Relaxed structures: R-3m KNdTe2(10-11) on I-42m Cu2HgSiTe4(110)

4 cells of KNdTe2(10-11) on 3 of Cu2HgSiTe4(110), with [01-1-1] along [1-10]; the film is strained by +2.8% and −1.4% in the plane and −0.3% along its normal. The learned potential PET-MAD placed the film on the substrate, for up to three pairs of terminations. DFT then relaxed up to 6 Å on each side of the interface, with the rest of the substrate held and the rest of the film rigid, and the same atoms of each slab alone.

The interface (36 Cu, 18 Hg, 24 K, 24 Nd, 18 Si and 120 Te atoms), relaxed in r2SCAN+rVV10:
240
Lattice="5.1226 6.9785 0 -16.8217 6.9785 0 0 0 64" pbc="T T F"
Te -0.835 0.96 6.829
Te -10.342 7.938 6.829
Te -3.027 7.938 6.829
Cu -12.549 7.477 7.679
Cu -5.234 7.477 7.679
Cu 2.081 7.477 7.679
Te -9.134 4.478 8.795
Te -1.819 4.478 8.795
Te -11.326 11.456 8.795
Si -0.028 0.018 8.95
Si -9.535 6.997 8.95
Si -2.221 6.997 8.95
Te -14.391 7.718 9.247
Te -7.076 7.718 9.247
Te 0.239 7.718 9.247
Hg -4.222 3.498 9.611
Hg -13.729 10.477 9.611
Hg -6.414 10.477 9.611
Te -1.231 0.94 11.031
Te -10.738 7.918 11.031
Te -3.423 7.918 11.031
Cu -1.231 3.532 11.123
Cu -10.738 10.51 11.123
Cu -3.423 10.51 11.123
Cu -13.079 6.949 11.309
Cu -5.764 6.949 11.309
Cu 1.551 6.949 11.309
Te -6.089 4.424 11.466
Te 1.226 4.424 11.466
Te -8.281 11.402 11.466
Hg 0 0 13.417
Si -4.753 3.489 13.417
Si 2.561 3.489 13.417
Te -9.607 4.142 13.417
Te -2.292 4.142 13.417
Hg -9.507 6.979 13.417
Hg -2.192 6.978 13.417
Te -14.146 7.924 13.417
Te -6.831 7.924 13.417
Te 0.484 7.924 13.417
Si -6.946 10.468 13.417
Te -11.799 11.121 13.417
Te -6.041 4.435 15.4
Te 1.273 4.435 15.4
Te -8.234 11.413 15.4
Cu -8.411 3.489 15.582
Cu -1.096 3.489 15.582
Cu -13.164 6.979 15.582
Cu -5.85 6.979 15.582
Cu 1.465 6.978 15.582
Cu -10.603 10.468 15.582
Te -1.288 0.945 15.763
Te -10.795 7.924 15.763
Te -3.48 7.924 15.763
Si 0 0 17.746
Hg -4.753 3.489 17.746
Hg 2.561 3.489 17.746
Te -9.392 4.435 17.746
Te -2.078 4.435 17.746
Si -9.507 6.979 17.746
Si -2.192 6.978 17.746
Te -14.36 7.632 17.746
Te -7.046 7.632 17.746
Te 0.269 7.632 17.746
Hg -6.946 10.468 17.746
Te -11.585 11.413 17.746
Te -1.288 0.945 19.729
Te -10.795 7.924 19.729
Te -3.48 7.924 19.729
Cu -8.411 3.489 19.91
Cu -1.096 3.489 19.91
Cu -13.164 6.979 19.91
Cu -5.85 6.979 19.91
Cu 1.465 6.978 19.91
Cu -10.603 10.468 19.91
Te -6.041 4.435 20.091
Te 1.273 4.435 20.091
Te -8.234 11.413 20.091
Hg 0 0 22.074
Si -4.753 3.489 22.074
Si 2.561 3.489 22.074
Te -9.607 4.142 22.074
Te -2.292 4.142 22.074
Hg -9.507 6.979 22.074
Hg -2.192 6.978 22.074
Te -14.146 7.924 22.074
Te -6.831 7.924 22.074
Te 0.484 7.924 22.074
Si -6.946 10.468 22.074
Te -11.799 11.121 22.074
Te -6.041 4.435 24.057
Te 1.273 4.435 24.057
Te -8.234 11.413 24.057
Cu -8.411 3.489 24.238
Cu -1.096 3.489 24.238
Cu -13.164 6.979 24.238
Cu -5.85 6.979 24.238
Cu 1.465 6.978 24.238
Cu -10.603 10.468 24.238
Te -1.288 0.945 24.42
Te -10.795 7.924 24.42
Te -3.48 7.924 24.42
Si 0 0 26.402
Hg -4.753 3.489 26.402
Hg 2.561 3.489 26.402
Te -9.392 4.435 26.402
Te -2.078 4.435 26.402
Si -9.507 6.979 26.402
Si -2.192 6.978 26.402
Te -14.36 7.632 26.402
Te -7.046 7.632 26.402
Te 0.269 7.632 26.402
Hg -6.946 10.468 26.402
Te -11.585 11.413 26.402
Te -1.256 0.943 28.432
Te -10.819 7.906 28.365
Te -3.495 7.936 28.391
Cu -8.338 3.515 28.57
Cu -1.084 3.503 28.57
Cu -13.24 7.005 28.617
Cu 1.423 7.074 28.631
Cu -10.597 10.471 28.582
Te -5.983 4.474 28.744
Te 1.266 4.518 28.718
Cu -5.935 7.049 28.671
Te -8.22 11.42 28.681
Hg -9.032 6.583 30.05
Hg -16.225 6.759 30.224
Si 2.515 3.578 30.714
Te -2.324 4.168 30.706
Si -6.889 10.504 30.657
Si -4.832 3.515 30.827
Hg -2.245 7.052 30.821
Te 0.443 7.963 30.798
Te -11.709 10.996 30.836
Te -6.766 7.954 30.943
Te -13.869 8.069 30.867
Te -4.349 10.879 30.856
Te -7.676 12.188 32.343
Cu -10.204 12.336 32.466
Cu -2.698 9.418 32.591
K 3.171 7.141 32.724
Cu -0.989 3.695 32.793
Te -6.079 4.212 32.862
Te 1.45 4.233 32.903
Te -3.662 7.256 33.37
K -9.03 6.443 33.456
Te -11.045 13.159 34.673
Te -2.168 2.809 34.793
Te -7.786 9.252 34.828
Nd -8.127 12.302 35.549
Nd 0.891 2.198 35.561
Nd -1.827 5.769 35.645
Nd -4.89 9.175 35.671
Te -10.088 5.155 36.467
Te -12.975 8.436 36.467
Te 1.045 5.226 36.591
Te -1.879 8.723 36.696
K -6.587 5.022 37.388
K -3.589 1.506 37.547
K -9.568 8.44 37.532
K -12.402 11.815 37.462
Te -0.118 1.327 38.444
Te -3.068 4.854 38.357
Te -5.95 8.269 38.464
Te -8.936 11.725 38.527
Nd -0.058 4.33 39.457
Nd -13.955 7.819 39.457
Nd -2.983 7.819 39.457
Nd -5.908 11.308 39.457
Te -8.033 3.861 40.476
Te -10.958 7.351 40.476
Te 0.014 7.35 40.476
Te -13.883 10.84 40.476
K -4.556 3.662 41.415
K -7.481 7.152 41.415
K 3.491 7.152 41.415
K -10.406 10.641 41.415
Te -1.081 3.461 42.354
Te -14.977 6.95 42.354
Te -4.005 6.95 42.354
Te -6.93 10.44 42.354
Nd 1.919 2.994 43.373
Nd -11.978 6.483 43.373
Nd -1.006 6.483 43.373
Nd -3.931 9.972 43.373
Te -6.057 2.525 44.392
Te -8.982 6.015 44.392
Te 1.991 6.015 44.392
Te -11.906 9.504 44.392
K -2.58 2.326 45.331
K -5.505 5.816 45.331
K -8.429 9.305 45.331
K -11.354 12.794 45.331
Te 0.896 2.125 46.271
Te -13.001 5.615 46.271
Te -2.029 5.614 46.271
Te -4.954 9.104 46.271
Nd -10.002 5.147 47.29
Nd 0.97 5.147 47.29
Nd -12.927 8.636 47.29
Nd -1.954 8.636 47.29
Te -7.005 4.679 48.308
Te -9.93 8.168 48.308
Te 1.042 8.168 48.308
Te -12.855 11.657 48.308
K -0.603 0.99 49.247
K -3.528 4.48 49.247
K -6.453 7.969 49.247
K -9.377 11.458 49.247
Te -0.052 4.279 50.187
Te -13.949 7.768 50.187
Te -2.977 7.768 50.187
Te -5.902 11.257 50.187
Nd -8.025 3.811 51.206
Nd -10.95 7.3 51.206
Nd 0.022 7.3 51.206
Nd -13.875 10.79 51.206
Te -4.953 3.412 52.176
Te -7.854 6.898 52.161
Te 3.118 6.898 52.161
Te -10.802 10.391 52.176
K -1.524 3.241 53.288
K -15.375 6.667 53.327
K -4.403 6.667 53.327
K -7.373 10.219 53.288
Te 1.974 3.021 54.244
Te -11.889 6.555 54.195
Te -0.916 6.555 54.195
Te -3.875 10 54.244
Nd -8.802 6.161 55.045
Nd 2.17 6.161 55.045
Nd -5.831 2.664 55.105
Nd -11.68 9.642 55.105
Te -3.044 2.031 56.295
Te -6.044 5.494 56.35
Te -8.894 9.009 56.295
Te -11.893 12.472 56.35
K 0.227 1.785 57.061
K -5.622 8.763 57.061

The strained slab of R-3m KNdTe2(10-11) alone (24 K, 24 Nd and 48 Te atoms), relaxed in r2SCAN+rVV10:
96
Lattice="5.1226 6.9785 0 -16.8217 6.9785 0 0 0 38.4" pbc="T T F"
K -8.207 6.41 7.514
K 2.764 6.41 7.515
Te -1.929 2.697 8.289
Te -4.926 6.146 8.338
Te -7.778 9.676 8.288
Te -10.776 13.124 8.338
Nd 0.773 1.975 9.606
Nd -13.17 5.48 9.581
Nd -2.197 5.48 9.581
Nd -5.076 8.954 9.606
Te -10.009 5.118 10.335
Te 0.963 5.118 10.335
Te -12.963 8.563 10.38
Te -1.99 8.563 10.381
K -9.498 8.469 11.197
K 1.475 8.469 11.199
K -6.513 4.901 11.251
K -12.363 11.879 11.252
Te -0.147 1.274 12.426
Te -3.054 4.755 12.42
Te -5.997 8.253 12.425
Te -8.904 11.733 12.42
Nd -0.004 4.342 13.328
Nd -13.901 7.832 13.328
Nd -2.928 7.832 13.328
Nd -5.853 11.321 13.328
Te -7.979 3.874 14.346
Te -10.904 7.363 14.346
Te 0.068 7.363 14.346
Te -13.829 10.852 14.346
K -4.502 3.675 15.285
K -7.427 7.164 15.285
K 3.545 7.164 15.285
K -10.351 10.653 15.285
Te -1.026 3.474 16.225
Te -14.923 6.963 16.225
Te -3.951 6.963 16.225
Te -6.876 10.452 16.225
Nd 1.973 3.006 17.244
Nd -11.924 6.496 17.244
Nd -0.952 6.496 17.244
Nd -3.877 9.985 17.244
Te -6.003 2.538 18.263
Te -8.927 6.027 18.263
Te 2.045 6.027 18.263
Te -11.852 9.517 18.263
K -2.525 2.339 19.202
K -5.45 5.828 19.202
K -8.375 9.318 19.202
K -11.3 12.807 19.202
Te 0.95 2.138 20.141
Te -12.947 5.627 20.141
Te -1.974 5.627 20.141
Te -4.899 9.116 20.141
Nd -9.947 5.16 21.16
Nd 1.025 5.16 21.16
Nd -12.872 8.649 21.16
Nd -1.9 8.649 21.16
Te -6.951 4.691 22.179
Te -9.875 8.181 22.179
Te 1.097 8.181 22.179
Te -12.8 11.67 22.179
K -0.549 1.003 23.118
K -3.474 4.492 23.118
K -6.398 7.982 23.118
K -9.323 11.471 23.118
Te 0.002 4.291 24.058
Te -13.895 7.781 24.058
Te -2.923 7.78 24.058
Te -5.847 11.27 24.058
Nd -7.971 3.824 25.077
Nd -10.896 7.313 25.077
Nd 0.077 7.313 25.077
Nd -13.82 10.802 25.077
Te -4.898 3.425 26.047
Te -7.8 6.911 26.031
Te 3.172 6.91 26.031
Te -10.748 10.404 26.047
K -1.469 3.253 27.159
K -15.321 6.68 27.198
K -4.349 6.68 27.198
K -7.319 10.232 27.159
Te 2.029 3.034 28.115
Te -11.834 6.568 28.065
Te -0.862 6.568 28.065
Te -3.821 10.012 28.115
Nd -8.748 6.174 28.916
Nd 2.224 6.174 28.916
Nd -5.776 2.676 28.975
Nd -11.626 9.655 28.975
Te -2.99 2.044 30.166
Te -5.989 5.506 30.22
Te -8.839 9.022 30.166
Te -11.839 12.485 30.22
K 0.282 1.797 30.932
K -5.568 8.776 30.932
